Relaxed surfaces of ZrTiSi2 (Pmn21)

Miller indices refer to the conventional cell with roughly a = 3.7 Å, b = 6.8 Å, c = 5.2 Å. A slab's termination, or an adsorbate's site, needn't be the most stable one. Unless it was free, the lattice is the bulk crystal's, which may come from another functional.

A (010) slab (8 Si, 4 Ti and 4 Zr atoms), relaxed in r2SCAN:
16
Lattice="3.7126 0 0 0 5.1731 0 0 0 27.5048" pbc="T T F"
Ti 1.856 1.24 7.837
Si 1.856 3.878 8.111
Si 0 2.554 8.85
Zr 0 0.027 9.867
Zr 1.856 2.608 10.874
Si 1.856 5.13 11.875
Si 0 1.397 12.458
Ti 0 3.917 13.249
Ti 1.856 1.33 14.256
Si 1.856 3.984 15.047
Si 0 2.543 15.63
Zr 0 0.021 16.631
Zr 1.856 2.613 17.638
Si 1.856 5.14 18.655
Si 0 1.292 19.394
Ti 0 3.826 19.668

A (010) slab with F added as an adsorbate (1 F, 16 Si, 8 Ti and 8 Zr atoms), relaxed in r2SCAN with the first 16 atoms held:
33
Lattice="3.7126 5.1731 0 -3.7126 5.1731 0 0 0 27.5048" pbc="T T F"
Ti -1.856 6.413 6.587
Ti 1.856 6.413 6.587
Si -1.856 3.878 6.861
Si 1.856 3.878 6.861
Si 0 2.554 7.6
Si 0 7.727 7.6
Zr 0 0.027 8.617
Zr 0 5.2 8.617
Zr -1.856 2.608 9.624
Zr 1.856 2.608 9.624
Si -1.856 5.13 10.625
Si 1.856 5.13 10.625
Si 0 1.397 11.208
Si 0 6.57 11.208
Ti 0 3.917 11.999
Ti 0 9.09 11.999
Ti -1.856 6.511 13.011
Ti 1.856 6.514 13.012
Si -1.856 3.985 13.785
Si 1.856 4.007 13.803
Si 0 2.555 14.386
Si 0 7.728 14.386
Zr -3.674 5.215 15.377
Zr -0.038 5.215 15.377
Zr 1.856 2.639 16.383
Zr -1.856 2.659 16.379
Si 1.856 5.255 17.265
Si -1.856 5.066 17.546
Si 0.006 1.344 18.093
Si -0.006 6.517 18.093
Ti 0.376 3.902 18.667
Ti -0.376 9.075 18.667
F 1.856 3.756 20.017

A (010) slab with F added as an adsorbate (1 F, 16 Si, 8 Ti and 8 Zr atoms), relaxed in r2SCAN with the first 16 atoms held:
33
Lattice="3.7126 5.1731 0 -3.7126 5.1731 0 0 0 27.5048" pbc="T T F"
Ti -1.856 6.413 6.587
Ti 1.856 6.413 6.587
Si -1.856 3.878 6.861
Si 1.856 3.878 6.861
Si 0 2.554 7.6
Si 0 7.727 7.6
Zr 0 0.027 8.617
Zr 0 5.2 8.617
Zr -1.856 2.608 9.624
Zr 1.856 2.608 9.624
Si -1.856 5.13 10.625
Si 1.856 5.13 10.625
Si 0 1.397 11.208
Si 0 6.57 11.208
Ti 0 3.917 11.999
Ti 0 9.09 11.999
Ti -1.855 6.505 13.009
Ti 1.855 6.505 13.009
Si -1.854 3.988 13.793
Si 1.855 3.988 13.793
Si 0 2.543 14.378
Si 0 7.722 14.391
Zr 0 0.031 15.362
Zr 0.001 5.194 15.388
Zr -1.848 2.618 16.377
Zr 1.85 2.618 16.377
Si -1.876 5.129 17.414
Si 1.878 5.128 17.415
Si 0.001 1.323 18.104
Si 0.001 6.467 18.082
Ti 0 3.845 18.48
Ti 0.002 9.033 18.691
F 0.007 8.985 20.474

A (010) slab (16 Si, 8 Ti and 8 Zr atoms), relaxed in r2SCAN with the first 16 atoms held:
32
Lattice="3.7126 5.1731 0 -3.7126 5.1731 0 0 0 27.5048" pbc="T T F"
Ti -1.856 6.413 6.587
Ti 1.856 6.413 6.587
Si -1.856 3.878 6.861
Si 1.856 3.878 6.861
Si 0 2.554 7.6
Si 0 7.727 7.6
Zr 0 0.027 8.617
Zr 0 5.2 8.617
Zr -1.856 2.608 9.624
Zr 1.856 2.608 9.624
Si -1.856 5.13 10.625
Si 1.856 5.13 10.625
Si 0 1.397 11.208
Si 0 6.57 11.208
Ti 0 3.917 11.999
Ti 0 9.09 11.999
Ti -1.856 6.505 13.009
Ti 1.856 6.504 13.009
Si -1.856 3.989 13.797
Si 1.856 3.988 13.798
Si -0.001 2.548 14.381
Si 0.001 7.721 14.381
Zr 0 0.028 15.381
Zr 0 5.201 15.381
Zr -1.856 2.621 16.389
Zr 1.856 2.62 16.386
Si -1.856 5.149 17.403
Si 1.856 5.148 17.402
Si -0.001 1.298 18.137
Si 0.001 6.471 18.137
Ti 0.001 3.832 18.416
Ti -0.001 9.005 18.416
